Relaxed structures from a DFT study of these cases:
- a 2-atom W cluster on monolayer MoTe2
- a single W adatom on monolayer MoTe2
- a 3-atom W cluster on monolayer MoTe2
- a 4-atom W cluster on monolayer MoTe2
- a 5-atom W cluster on monolayer MoTe2
- a 6-atom W cluster on monolayer MoTe2

They can include metastable forms and reference structures, such as a clean host or a free molecule. Learned potentials proposed many of the starting structures, and made any amorphous part.

A slab (Mo16Te32W, net moment 2 μB), relaxed in r2SCAN+rVV10:
49
Lattice="14.1584 0 0 7.0792 12.2615 0 0 0 22.1" pbc="T T F"
Te 12.224 7.248 1.823
Te 1.782 0.847 1.855
Te 5.469 7.231 1.856
Te 5.304 1.009 1.99
Te 8.85 1.021 2.034
Te 12.399 1.001 1.994
Te 14.135 4.017 2.028
Te 3.563 4.076 2.043
Te 7.087 4.098 1.99
Te 10.609 4.108 1.993
Te 8.845 7.159 2.002
Te 15.981 7.207 2.028
Te 7.085 10.216 1.996
Te 10.611 10.217 2.003
Te 14.136 10.215 1.993
Te 17.722 10.22 1.994
Mo 1.743 2.611 3.794
Mo 5.374 3.027 3.794
Mo 12.315 3.024 3.794
Mo 8.848 3.109 3.794
W 15.86 5.148 3.794
Mo 7.072 6.16 3.794
Mo 10.623 6.175 3.794
Mo 3.921 6.381 3.794
Mo 13.692 6.393 3.794
Mo 5.348 9.168 3.794
Mo 8.842 9.199 3.794
Mo 12.353 9.168 3.794
Mo 15.928 9.28 3.794
Mo 7.124 12.244 3.794
Mo 14.119 12.24 3.794
Mo 17.737 12.239 3.794
Mo 10.59 12.254 3.794
Te 3.562 4.076 5.546
Te 5.304 1.009 5.598
Te 8.85 1.021 5.555
Te 12.399 1.001 5.594
Te 14.135 4.017 5.56
Te 7.087 4.098 5.598
Te 10.609 4.107 5.596
Te 8.845 7.159 5.586
Te 15.981 7.207 5.56
Te 7.085 10.216 5.592
Te 10.611 10.217 5.585
Te 14.136 10.215 5.595
Te 17.722 10.22 5.594
Te 1.782 0.847 5.733
Te 5.469 7.231 5.732
Te 12.224 7.248 5.766

A slab (Mo16Te32W), relaxed in r2SCAN+rVV10:
49
Lattice="14.1584 0 0 7.0792 12.2615 0 0 0 22.1" pbc="T T F"
Te 12.342 0.925 1.895
Te 12.578 7.292 1.914
Te 16.058 7.254 1.885
Te 6.942 10.278 1.896
Te 14.276 10.327 1.888
Te 1.713 1.022 2.005
Te 5.257 1.007 2.015
Te 8.828 1.045 2.01
Te 3.47 4.101 2.012
Te 6.978 4.065 1.95
Te 10.51 4.061 2.036
Te 8.742 7.124 2.016
Te 5.29 7.175 2.015
Te 17.679 10.243 1.975
Te 14.03 4.157 2.091
Te 10.582 10.121 2.091
Mo 12.24 2.752 3.794
Mo 5.249 3.069 3.794
Mo 8.667 3.066 3.794
Mo 15.869 3.065 3.794
Mo 12.078 5.362 3.794
Mo 6.971 6.031 3.794
Mo 17.653 6.176 3.794
Mo 14.442 6.412 3.794
W 10.647 7.804 3.794
Mo 15.941 9.236 3.794
Mo 8.472 9.272 3.794
Mo 12.733 9.349 3.794
Mo 19.421 9.267 3.794
Mo 17.704 12.24 3.794
Mo 10.56 12.256 3.794
Mo 14.148 12.252 3.794
Mo 21.163 12.254 3.794
Te 14.029 4.157 5.497
Te 10.582 10.121 5.497
Te 1.713 1.022 5.584
Te 5.258 1.007 5.574
Te 8.828 1.045 5.578
Te 3.47 4.101 5.576
Te 6.978 4.064 5.638
Te 10.511 4.061 5.552
Te 8.742 7.125 5.572
Te 5.29 7.175 5.574
Te 17.679 10.243 5.613
Te 12.342 0.926 5.692
Te 12.578 7.291 5.675
Te 16.058 7.254 5.703
Te 6.942 10.278 5.692
Te 14.277 10.327 5.701

A slab (Mo16Te32W, net moment 0.9 μB), relaxed in PBEsol:
49
Lattice="13.9651 0 0 6.9826 12.0942 0 0 0 21.7983" pbc="T T F"
Te 1.755 0.836 1.779
Te 5.39 7.134 1.781
Te 12.064 7.145 1.756
Te 5.231 0.991 1.925
Te 12.228 0.983 1.929
Te 6.994 4.045 1.926
Te 10.456 4.05 1.926
Te 8.727 7.057 1.946
Te 6.987 10.076 1.941
Te 10.472 10.079 1.948
Te 13.941 10.084 1.925
Te 17.482 10.083 1.929
Te 8.728 1.008 1.972
Te 3.529 4.011 1.993
Te 13.921 3.982 1.986
Te 15.734 7.117 1.986
Mo 3.455 0.002 3.743
Mo 1.723 2.552 3.745
Mo 5.317 2.977 3.743
Mo 12.131 2.976 3.74
Mo 8.726 3.067 3.742
W 15.668 5.061 3.749
Mo 6.965 6.078 3.742
Mo 10.495 6.086 3.74
Mo 3.888 6.299 3.746
Mo 13.52 6.301 3.738
Mo 5.266 9.034 3.742
Mo 12.198 9.032 3.74
Mo 8.725 9.072 3.741
Mo 15.708 9.17 3.741
Mo 7.03 12.088 3.742
Mo 13.926 12.073 3.742
Mo 17.494 12.072 3.742
Te 8.728 1.008 5.513
Te 3.533 4.009 5.5
Te 13.919 3.974 5.503
Te 8.73 7.057 5.536
Te 15.74 7.121 5.503
Te 6.987 10.076 5.543
Te 10.473 10.077 5.535
Te 5.231 0.99 5.56
Te 12.228 0.985 5.553
Te 6.995 4.045 5.559
Te 10.458 4.05 5.556
Te 13.942 10.082 5.557
Te 17.481 10.082 5.554
Te 1.755 0.833 5.708
Te 5.394 7.135 5.707
Te 12.067 7.143 5.724

A slab (Mo16Te32W, net moment 1.3 μB), relaxed in rev-vdW-DF2:
49
Lattice="14.1524 0 0 7.0762 12.2564 0 0 0 22.0907" pbc="T T F"
Te 1.779 0.852 1.827
Te 5.459 7.226 1.828
Te 12.23 7.238 1.799
Te 5.301 1.008 1.972
Te 8.845 1.021 2.017
Te 12.393 0.999 1.976
Te 14.118 4.03 2.02
Te 3.567 4.071 2.027
Te 7.085 4.098 1.972
Te 10.6 4.104 1.972
Te 8.845 7.152 1.991
Te 15.955 7.205 2.021
Te 7.081 10.211 1.985
Te 10.612 10.213 1.992
Te 14.13 10.216 1.972
Te 17.714 10.217 1.976
Mo 3.503 0.001 3.793
Mo 1.743 2.598 3.794
Mo 5.377 3.023 3.792
Mo 12.303 3.021 3.791
Mo 8.844 3.109 3.792
W 15.868 5.135 3.797
Mo 7.059 6.159 3.793
Mo 10.634 6.168 3.792
Mo 3.929 6.381 3.795
Mo 13.698 6.386 3.791
Mo 5.338 9.156 3.793
Mo 8.842 9.194 3.792
Mo 12.361 9.154 3.792
Mo 15.919 9.283 3.791
Mo 7.124 12.248 3.793
Mo 14.113 12.235 3.792
Mo 17.729 12.234 3.792
Te 5.301 1.008 5.614
Te 8.845 1.021 5.567
Te 12.393 1 5.608
Te 14.117 4.025 5.568
Te 3.57 4.069 5.562
Te 7.085 4.098 5.613
Te 10.601 4.104 5.611
Te 8.846 7.152 5.593
Te 15.959 7.209 5.568
Te 7.081 10.211 5.6
Te 10.613 10.212 5.591
Te 14.131 10.215 5.611
Te 17.713 10.216 5.608
Te 1.779 0.85 5.76
Te 5.462 7.227 5.758
Te 12.231 7.238 5.784

A slab (Mo16Te32W2), relaxed in r2SCAN+rVV10:
50
Lattice="14.1584 0 0 7.0792 12.2615 0 0 0 22.1" pbc="T T F"
Te 1.766 1.028 2.01
Te 5.308 1.019 1.991
Te 8.85 1.02 1.999
Te 12.392 1.02 2.002
Te 3.539 4.083 2.011
Te 7.085 4.085 1.992
Te 10.622 4.088 1.998
Te 14.158 4.076 1.989
Te 5.313 7.156 2.009
Te 8.851 7.156 1.995
Te 12.38 7.155 1.987
Te 15.928 7.153 2.005
Te 7.072 10.218 2.009
Te 10.612 10.223 2.011
Te 14.152 10.226 1.987
Te 17.707 10.223 1.993
Mo -0.001 -0.001 3.803
Mo 3.542 0.011 3.801
Mo 7.073 0 3.79
Mo 10.62 0 3.794
Mo 5.326 3.051 3.788
Mo 8.852 3.064 3.79
Mo 12.391 3.065 3.793
Mo 15.914 3.07 3.806
Mo 3.546 6.129 3.796
Mo 7.095 6.123 3.79
Mo 10.618 6.135 3.791
Mo 14.132 6.113 3.776
Mo 8.84 9.191 3.801
Mo 12.393 9.194 3.792
Mo 15.927 9.227 3.777
Mo 19.46 9.204 3.806
Te 15.915 7.16 5.54
Te 1.767 1.021 5.598
Te 5.317 1.017 5.596
Te 8.848 1.022 5.584
Te 12.384 1.025 5.591
Te 3.564 4.068 5.6
Te 7.087 4.081 5.589
Te 10.62 4.087 5.584
Te 14.145 4.09 5.601
Te 5.337 7.142 5.604
Te 8.855 7.149 5.594
Te 12.387 7.152 5.586
Te 7.078 10.222 5.6
Te 10.619 10.219 5.586
Te 14.156 10.222 5.587
Te 17.688 10.228 5.599
W 4.168 5.762 7.83
W 16.508 6.826 8.229

A slab (Mo16Te32W2), relaxed in r2SCAN+rVV10:
50
Lattice="14.1584 0 0 7.0792 12.2615 0 0 0 22.1" pbc="T T F"
Te 1.772 1.026 1.984
Te 5.306 1.019 1.986
Te 8.85 1.022 1.998
Te 12.393 1.02 1.985
Te 3.538 4.088 1.988
Te 7.079 4.094 1.989
Te 10.619 4.093 1.985
Te 14.16 4.088 1.986
Te 5.306 7.151 1.983
Te 12.393 7.153 1.984
Te 15.928 7.151 1.988
Te 14.154 10.216 1.986
Te 17.704 10.215 1.989
Te 8.847 7.177 2.052
Te 7.099 10.204 2.052
Te 10.598 10.206 2.055
Mo 3.531 0.035 3.795
Mo 14.17 0.033 3.79
Mo 1.769 3.062 3.783
Mo 5.311 3.063 3.778
Mo 8.851 3.075 3.786
Mo 12.388 3.065 3.776
Mo 3.543 6.133 3.783
Mo 7.041 6.128 3.796
Mo 10.654 6.125 3.79
Mo 14.155 6.132 3.783
Mo 12.414 9.171 3.795
Mo 15.926 9.198 3.778
Mo 19.446 9.165 3.796
Mo 14.151 12.257 3.785
Mo 17.707 12.259 3.786
Mo 8.846 9.195 3.879
Te 1.769 1.04 5.601
Te 5.319 1.04 5.583
Te 8.85 1.022 5.573
Te 12.382 1.041 5.581
Te 3.538 4.088 5.572
Te 7.068 4.071 5.581
Te 10.632 4.072 5.581
Te 14.159 4.088 5.572
Te 8.848 7.046 5.625
Te 5.291 7.142 5.606
Te 12.403 7.143 5.601
Te 15.928 7.151 5.572
Te 14.178 10.217 5.583
Te 17.678 10.216 5.581
Te 6.986 10.271 5.625
Te 10.707 10.269 5.614
W 8.821 9.18 7.311
W 8.329 8.898 9.428

A slab (Mo16Te32W2), relaxed in r2SCAN+rVV10:
50
Lattice="14.1584 0 0 7.0792 12.2615 0 0 0 22.1" pbc="T T F"
Te 1.771 1.022 1.996
Te 5.313 1.017 1.988
Te 8.849 1.01 1.995
Te 12.386 1.017 1.988
Te 3.537 4.093 1.99
Te 7.078 4.088 2.001
Te 10.62 4.089 2.004
Te 14.16 4.093 1.993
Te 5.309 7.151 2.006
Te 8.85 7.157 2.012
Te 12.392 7.151 2.004
Te 15.929 7.152 2.012
Te 7.068 10.222 1.985
Te 10.63 10.22 1.986
Te 14.158 10.214 2.012
Te 17.7 10.213 2.013
Mo 7.078 0.005 3.799
Mo 10.62 0.005 3.798
Mo 8.847 3.046 3.785
Mo 5.294 3.052 3.775
Mo 12.402 3.05 3.777
Mo 15.929 3.071 3.786
Mo 3.543 6.126 3.803
Mo 7.075 6.131 3.807
Mo 10.625 6.133 3.808
Mo 14.155 6.128 3.802
Mo 5.317 9.193 3.802
Mo 8.846 9.239 3.772
Mo 12.382 9.191 3.802
Mo 15.929 9.194 3.805
Mo 10.627 12.258 3.786
Mo 21.229 12.258 3.784
Te 1.769 1.021 5.572
Te 5.303 1.024 5.588
Te 8.849 1.018 5.599
Te 12.395 1.02 5.59
Te 3.537 4.076 5.589
Te 7.088 4.084 5.587
Te 10.607 4.087 5.588
Te 14.161 4.077 5.587
Te 15.929 7.147 5.596
Te 5.307 7.153 5.607
Te 8.85 7.183 5.563
Te 12.393 7.153 5.608
Te 7.079 10.231 5.593
Te 10.616 10.228 5.589
Te 14.155 10.219 5.593
Te 17.702 10.22 5.593
W 8.845 4.334 7.835
W 8.833 6.435 8.239

A slab (Mo16Te32W2), relaxed in r2SCAN+rVV10:
50
Lattice="14.1584 0 0 7.0792 12.2615 0 0 0 22.1" pbc="T T F"
Te 1.771 1.025 1.995
Te 5.301 1.024 1.986
Te 8.848 1.022 2.006
Te 12.393 1.026 2.009
Te 3.533 4.092 2.011
Te 7.073 4.095 1.987
Te 10.628 4.092 1.993
Te 14.151 4.087 2.009
Te 5.308 7.15 1.992
Te 8.85 7.151 1.998
Te 12.392 7.151 2.001
Te 15.924 7.159 2.01
Te 7.084 10.215 1.992
Te 10.621 10.218 1.998
Te 14.157 10.207 1.989
Te 17.698 10.214 2.012
Mo 3.54 0.005 3.79
Mo 5.315 3.063 3.792
Mo 8.847 3.096 3.777
Mo 12.381 3.073 3.807
Mo 15.919 3.061 3.8
Mo 7.073 6.13 3.789
Mo 10.62 6.131 3.793
Mo 14.157 6.131 3.802
Mo 17.7 6.142 3.8
Mo 5.326 9.182 3.789
Mo 8.852 9.195 3.79
Mo 12.391 9.195 3.793
Mo 15.914 9.2 3.806
Mo 14.131 12.244 3.776
Mo 7.096 12.253 3.789
Mo 17.706 12.26 3.797
Te 8.836 1.029 5.54
Te 1.777 1.018 5.593
Te 5.308 1.022 5.586
Te 12.418 1.012 5.605
Te 3.54 4.088 5.585
Te 7.076 4.091 5.587
Te 10.609 4.098 5.599
Te 14.158 4.091 5.6
Te 5.317 7.147 5.596
Te 8.848 7.152 5.584
Te 12.383 7.156 5.591
Te 15.925 7.152 5.598
Te 7.087 10.212 5.59
Te 10.62 10.218 5.583
Te 14.144 10.221 5.601
Te 17.721 10.198 5.601
W 18.319 11.902 7.824
W 9.427 0.712 8.234

A slab (Mo16Te32W2), relaxed in r2SCAN+rVV10:
50
Lattice="14.1584 0 0 7.0792 12.2615 0 0 0 22.1" pbc="T T F"
Te 1.77 1.022 1.997
Te 5.314 1.018 1.986
Te 8.849 1.025 1.983
Te 12.384 1.018 1.986
Te 3.539 4.093 1.985
Te 7.081 4.088 1.986
Te 10.617 4.088 1.986
Te 14.159 4.093 1.986
Te 5.312 7.151 1.982
Te 8.849 7.151 1.986
Te 12.386 7.151 1.983
Te 7.074 10.216 1.985
Te 10.625 10.216 1.986
Te 15.928 7.179 2.056
Te 14.182 10.204 2.055
Te 17.675 10.205 2.056
Mo 7.093 0.033 3.793
Mo 10.606 0.035 3.793
Mo 5.307 3.064 3.775
Mo 8.849 3.062 3.782
Mo 12.391 3.064 3.776
Mo 15.928 3.075 3.785
Mo 3.576 6.125 3.792
Mo 7.075 6.133 3.782
Mo 10.622 6.133 3.782
Mo 14.122 6.125 3.793
Mo 5.333 9.168 3.792
Mo 8.849 9.199 3.775
Mo 12.367 9.168 3.793
Mo 10.627 12.257 3.785
Mo 21.229 12.257 3.785
Mo 15.927 9.197 3.886
Te 1.77 1.022 5.572
Te 5.302 1.04 5.58
Te 8.849 1.04 5.604
Te 12.396 1.04 5.581
Te 3.551 4.072 5.58
Te 7.08 4.088 5.571
Te 10.618 4.087 5.571
Te 14.147 4.071 5.581
Te 15.929 7.045 5.628
Te 5.325 7.144 5.604
Te 12.373 7.144 5.604
Te 8.849 7.152 5.571
Te 7.098 10.216 5.581
Te 10.6 10.216 5.58
Te 14.064 10.272 5.632
Te 17.792 10.272 5.627
W 15.929 9.196 7.308
W 15.886 9.21 9.498

A slab (Mo16Te32W2), relaxed in r2SCAN+rVV10:
50
Lattice="14.1584 0 0 7.0792 12.2615 0 0 0 22.1" pbc="T T F"
Te 1.779 1.028 1.978
Te 5.315 1.023 1.988
Te 8.847 1.021 1.987
Te 3.532 4.085 1.989
Te 7.085 4.082 1.99
Te 8.852 7.149 1.975
Te 15.922 7.147 1.989
Te 5.307 7.151 1.997
Te 12.398 7.157 1.978
Te 7.077 10.222 1.975
Te 10.624 10.221 1.979
Te 14.162 10.222 1.988
Te 17.696 10.226 1.99
Te 12.384 1.049 2.056
Te 10.64 4.07 2.057
Te 14.128 4.069 2.068
Mo 3.539 0.003 3.778
Mo 7.086 0.004 3.786
Mo 1.795 3.041 3.8
Mo 8.826 3.034 3.8
Mo 5.306 3.07 3.779
Mo 7.089 6.127 3.783
Mo 17.688 6.125 3.787
Mo 10.632 6.173 3.778
Mo 14.149 6.164 3.8
Mo 8.847 9.195 3.765
Mo 12.391 9.194 3.778
Mo 15.931 9.191 3.779
Mo 19.469 9.207 3.783
Mo 7.122 12.253 3.778
Mo 17.66 12.258 3.8
Mo 12.377 3.059 3.894
Te 12.4 0.892 5.633
Te 1.787 1.007 5.599
Te 5.309 1.02 5.572
Te 8.834 1.013 5.615
Te 3.558 4.087 5.588
Te 7.057 4.088 5.583
Te 14.238 4.133 5.625
Te 10.512 4.162 5.631
Te 5.312 7.154 5.57
Te 8.844 7.175 5.573
Te 12.385 7.174 5.599
Te 15.937 7.169 5.587
Te 7.096 10.203 5.573
Te 10.618 10.218 5.564
Te 14.157 10.218 5.572
Te 17.688 10.199 5.583
W 12.285 3.006 7.302
W 11.273 2.386 9.156

A slab (Mo16Te32W2, net moment 2 μB), relaxed in r2SCAN+rVV10:
50
Lattice="14.1584 0 0 7.0792 12.2615 0 0 0 22.1" pbc="T T F"
Te 1.737 0.841 1.917
Te 3.688 4.211 1.925
Te 7.154 4.178 1.866
Te 10.485 4.175 1.864
Te 13.953 4.209 1.924
Te 5.398 7.231 1.866
Te 12.245 7.232 1.868
Te 7.065 10.101 1.868
Te 10.572 10.104 1.866
Te 8.816 1.084 2.038
Te 14.092 10.216 2.025
Te 17.699 10.215 2.03
Te 5.189 1.082 2.106
Te 12.444 1.073 2.095
Te 15.904 7.085 2.092
Te 8.823 7.162 2.072
Mo 7.035 0.01 3.794
Mo 10.605 0.017 3.794
Mo 3.145 2.271 3.794
W 14.484 2.261 3.794
Mo 8.822 3.243 3.794
Mo 5.574 3.306 3.794
Mo 12.076 3.31 3.794
W 15.903 4.726 3.794
Mo 6.987 6.113 3.794
Mo 10.657 6.109 3.794
Mo 3.859 6.288 3.794
Mo 13.789 6.28 3.794
Mo 5.4 9.148 3.794
Mo 12.236 9.15 3.794
Mo 15.893 9.203 3.794
Mo 8.82 9.273 3.794
Mo 7.119 11.905 3.795
Mo 10.524 11.905 3.794
Te 5.188 1.082 5.482
Te 8.817 1.084 5.55
Te 12.444 1.073 5.493
Te 15.904 7.085 5.497
Te 8.823 7.162 5.516
Te 14.092 10.216 5.563
Te 17.699 10.215 5.558
Te 1.738 0.841 5.671
Te 3.688 4.211 5.664
Te 7.154 4.178 5.722
Te 10.486 4.175 5.724
Te 13.953 4.209 5.664
Te 5.398 7.231 5.722
Te 12.245 7.232 5.719
Te 7.065 10.1 5.721
Te 10.572 10.105 5.722

A slab (Mo16Te32W2), relaxed in PBEsol:
50
Lattice="13.9651 0 0 6.9826 12.0942 0 0 0 21.7983" pbc="T T F"
Te 1.746 1.008 1.947
Te 5.238 1.008 1.937
Te 8.728 0.983 1.921
Te 12.219 1.008 1.936
Te 3.488 4.035 1.936
Te 6.976 4.029 1.932
Te 10.481 4.029 1.933
Te 13.968 4.035 1.936
Te 5.229 7.056 1.934
Te 8.728 7.064 1.947
Te 12.228 7.056 1.934
Te 6.969 10.085 1.925
Te 10.487 10.085 1.925
Te 15.711 7.053 1.956
Te 13.962 10.072 1.954
Te 17.46 10.072 1.954
Mo 6.985 0.006 3.747
Mo 10.472 0.006 3.747
Mo 5.222 3.02 3.734
Mo 8.728 2.993 3.715
Mo 12.235 3.02 3.734
Mo 15.711 3.032 3.744
Mo 6.969 6.045 3.742
Mo 10.488 6.045 3.741
Mo 8.728 9.12 3.723
Mo 10.484 12.088 3.742
Mo 20.938 12.088 3.742
Mo 3.501 6.041 3.752
Mo 13.956 6.041 3.752
Mo 5.249 9.061 3.752
Mo 12.207 9.061 3.752
Mo 15.711 9.069 3.755
Te 1.746 1.007 5.536
Te 5.234 1.012 5.548
Te 12.223 1.012 5.548
Te 7.017 4.034 5.535
Te 10.439 4.034 5.534
Te 8.729 7.08 5.492
Te 13.958 10.078 5.549
Te 17.463 10.079 5.549
Te 8.728 1.009 5.553
Te 3.489 4.026 5.555
Te 13.968 4.026 5.555
Te 15.711 7.048 5.551
Te 5.242 7.052 5.569
Te 12.215 7.052 5.57
Te 6.984 10.086 5.556
Te 10.473 10.086 5.555
W 8.731 4.413 7.752
W 8.734 6.454 8.125

A slab (Mo16Te32W2), relaxed in rev-vdW-DF2:
50
Lattice="14.1524 0 0 7.0762 12.2564 0 0 0 22.0907" pbc="T T F"
Te 1.769 1.022 1.991
Te 5.308 1.021 1.979
Te 8.845 0.999 1.968
Te 12.382 1.021 1.979
Te 3.534 4.089 1.98
Te 7.071 4.083 1.978
Te 10.62 4.082 1.978
Te 14.156 4.089 1.98
Te 5.3 7.149 1.98
Te 12.39 7.15 1.98
Te 15.921 7.147 1.999
Te 8.845 7.158 1.991
Te 7.063 10.222 1.968
Te 10.628 10.222 1.968
Te 14.15 10.207 1.997
Te 17.693 10.207 1.997
Mo 7.077 0.004 3.797
Mo 10.614 0.004 3.797
Mo 8.845 3.036 3.769
Mo 5.292 3.06 3.783
Mo 12.399 3.059 3.783
Mo 15.922 3.073 3.795
Mo 3.545 6.123 3.802
Mo 7.064 6.125 3.794
Mo 10.627 6.125 3.793
Mo 14.145 6.123 3.802
Mo 5.319 9.184 3.801
Mo 8.845 9.244 3.771
Mo 12.372 9.184 3.801
Mo 15.921 9.189 3.804
Mo 10.625 12.251 3.792
Mo 21.218 12.251 3.792
Te 8.846 7.178 5.548
Te 1.769 1.021 5.593
Te 5.305 1.025 5.604
Te 8.845 1.018 5.607
Te 12.386 1.025 5.605
Te 3.537 4.08 5.612
Te 7.11 4.088 5.596
Te 10.58 4.088 5.594
Te 14.153 4.08 5.611
Te 5.31 7.147 5.623
Te 12.38 7.147 5.624
Te 15.921 7.143 5.609
Te 7.077 10.222 5.611
Te 10.613 10.222 5.611
Te 14.146 10.213 5.606
Te 17.697 10.213 5.606
W 8.848 4.503 7.866
W 8.849 6.553 8.223

A slab (Mo16Te32W2), relaxed in PBEsol:
50
Lattice="13.9651 0 0 6.9826 12.0942 0 0 0 21.7983" pbc="T T F"
Te 1.746 1.008 1.942
Te 5.239 1.008 1.93
Te 8.728 1.014 1.921
Te 12.217 1.008 1.93
Te 3.492 4.033 1.93
Te 6.985 4.033 1.935
Te 10.471 4.033 1.935
Te 13.964 4.034 1.93
Te 5.243 7.052 1.921
Te 8.728 7.052 1.935
Te 12.214 7.052 1.921
Te 6.981 10.077 1.93
Te 10.475 10.077 1.93
Te 15.711 7.064 1.971
Te 13.973 10.074 1.971
Te 17.449 10.074 1.971
Mo 6.999 0.028 3.739
Mo 10.458 0.028 3.739
Mo 5.236 3.023 3.732
Mo 8.728 3.015 3.739
Mo 12.22 3.023 3.732
Mo 15.711 3.034 3.738
Mo 3.524 6.047 3.739
Mo 13.933 6.047 3.739
Mo 6.975 6.051 3.739
Mo 10.481 6.051 3.739
Mo 5.253 9.043 3.739
Mo 12.203 9.043 3.739
Mo 8.728 9.072 3.732
Mo 10.483 12.089 3.738
Mo 20.938 12.089 3.738
Mo 15.711 9.071 3.781
Te 1.746 1.008 5.533
Te 5.235 1.02 5.541
Te 12.221 1.02 5.542
Te 3.501 4.024 5.542
Te 6.983 4.032 5.538
Te 10.474 4.032 5.537
Te 13.955 4.024 5.542
Te 8.728 7.055 5.537
Te 6.994 10.074 5.542
Te 10.462 10.074 5.541
Te 8.728 1.013 5.565
Te 15.711 6.986 5.565
Te 5.241 7.053 5.565
Te 12.215 7.053 5.565
Te 13.905 10.113 5.566
Te 17.516 10.113 5.565
W 15.711 9.071 7.336
W 15.707 9.077 9.435

A slab (Mo16Te32W2), relaxed in rev-vdW-DF2:
50
Lattice="14.1524 0 0 7.0762 12.2564 0 0 0 22.0907" pbc="T T F"
Te 1.769 1.022 1.988
Te 5.309 1.021 1.975
Te 8.845 1.029 1.965
Te 12.382 1.021 1.975
Te 3.539 4.087 1.975
Te 7.078 4.087 1.98
Te 10.613 4.087 1.98
Te 14.152 4.087 1.975
Te 5.314 7.146 1.965
Te 8.845 7.147 1.98
Te 12.377 7.145 1.965
Te 15.921 7.156 2.011
Te 7.076 10.213 1.975
Te 10.615 10.213 1.975
Te 14.158 10.21 2.011
Te 17.685 10.21 2.012
Mo 7.092 0.028 3.788
Mo 10.598 0.028 3.788
Mo 5.306 3.064 3.784
Mo 8.845 3.057 3.789
Mo 12.385 3.063 3.784
Mo 15.922 3.074 3.79
Mo 3.57 6.128 3.788
Mo 7.07 6.131 3.789
Mo 10.62 6.132 3.789
Mo 14.12 6.128 3.789
Mo 5.324 9.165 3.788
Mo 8.845 9.194 3.784
Mo 12.368 9.165 3.788
Mo 15.921 9.192 3.825
Mo 10.623 12.251 3.79
Mo 21.22 12.251 3.79
Te 1.769 1.021 5.592
Te 5.307 1.033 5.599
Te 8.845 1.028 5.619
Te 12.384 1.033 5.599
Te 3.548 4.08 5.599
Te 7.077 4.086 5.595
Te 10.614 4.086 5.595
Te 14.143 4.08 5.599
Te 5.312 7.146 5.619
Te 8.845 7.149 5.595
Te 12.378 7.147 5.62
Te 15.922 7.087 5.619
Te 7.086 10.208 5.599
Te 10.605 10.208 5.599
Te 14.098 10.245 5.62
Te 17.745 10.245 5.619
W 15.92 9.193 7.433
W 15.902 9.203 9.541

A slab (Mo16Te32W3, net moment 2 μB), relaxed in r2SCAN+rVV10:
51
Lattice="14.1584 0 0 7.0792 12.2615 0 0 0 22.1" pbc="T T F"
Te 1.776 1.031 1.966
Te 5.329 1.018 2.049
Te 12.402 1.033 1.95
Te 3.537 4.096 1.989
Te 7.067 4.082 1.995
Te 10.615 4.086 1.978
Te 14.152 4.096 2.011
Te 5.304 7.149 1.976
Te 8.848 7.138 1.99
Te 12.389 7.162 1.998
Te 15.92 7.17 2.002
Te 7.078 10.209 1.977
Te 10.623 10.202 1.964
Te 17.697 10.188 1.963
Te 8.834 1.003 2.082
Te 14.156 10.262 2.081
Mo 14.162 0.012 3.753
Mo 1.78 3.063 3.787
Mo 5.293 3.095 3.803
Mo 8.856 3.116 3.799
Mo 12.367 3.053 3.787
Mo 7.057 6.136 3.774
Mo 10.626 6.116 3.786
Mo 14.155 6.149 3.799
Mo 17.695 6.142 3.785
Mo 8.859 9.197 3.77
Mo 12.342 9.193 3.804
Mo 15.97 9.201 3.814
Mo 19.456 9.187 3.774
Mo 10.581 12.221 3.765
Mo 17.792 12.196 3.757
Mo 7.049 0.02 3.901
Te 7.081 10.219 5.547
Te 1.748 1.011 5.566
Te 12.432 1.005 5.578
Te 5.154 1.081 5.632
Te 9.064 1.059 5.6
Te 3.519 4.12 5.593
Te 7.075 4.079 5.614
Te 10.627 4.103 5.604
Te 14.151 4.083 5.571
Te 12.37 7.14 5.594
Te 15.939 7.144 5.598
Te 5.31 7.16 5.582
Te 8.839 7.155 5.561
Te 14.15 10.13 5.634
Te 10.588 10.213 5.601
Te 17.73 10.208 5.61
W 7.09 0.149 7.179
W 6.619 2.503 7.906
W 8.628 1.659 8.23

A slab (Mo16Te32W3), relaxed in r2SCAN+rVV10:
51
Lattice="14.1584 0 0 7.0792 12.2615 0 0 0 22.1" pbc="T T F"
Te 1.76 1.028 2.029
Te 5.296 1.032 2.007
Te 8.827 1.047 1.972
Te 12.402 1.036 1.988
Te 3.532 4.094 2.029
Te 7.079 4.085 1.996
Te 10.63 4.088 2.008
Te 14.148 4.09 2.038
Te 5.314 7.117 1.962
Te 8.854 7.149 2.014
Te 12.394 7.144 2.009
Te 15.921 7.132 1.99
Te 7.114 10.233 1.964
Te 10.624 10.222 1.999
Te 14.129 10.22 1.965
Te 17.706 10.211 2.011
Mo 10.604 0.077 3.748
Mo 5.317 3.072 3.806
Mo 8.856 3.085 3.794
Mo 12.37 3.054 3.821
Mo 15.921 3.071 3.823
Mo 7.06 6.121 3.789
Mo 10.631 6.123 3.806
Mo 14.158 6.147 3.821
Mo 17.713 6.162 3.808
Mo 5.418 9.133 3.75
Mo 8.85 9.216 3.79
Mo 12.383 9.184 3.793
Mo 15.851 9.169 3.75
Mo 14.168 12.248 3.777
Mo 21.219 12.235 3.808
Mo 10.619 12.256 3.806
Te 17.755 10.184 5.439
Te 1.761 1.012 5.597
Te 5.313 1.022 5.583
Te 8.831 1.022 5.582
Te 12.357 0.995 5.627
Te 3.545 4.101 5.598
Te 7.084 4.097 5.596
Te 10.611 4.094 5.611
Te 14.146 4.092 5.608
Te 5.331 7.147 5.603
Te 8.844 7.154 5.574
Te 12.38 7.156 5.611
Te 15.934 7.19 5.625
Te 7.095 10.202 5.602
Te 10.616 10.211 5.593
Te 14.152 10.231 5.594
W 16.057 9.799 7.637
W 17.226 11.852 7.631
W 16.048 11.168 9.473
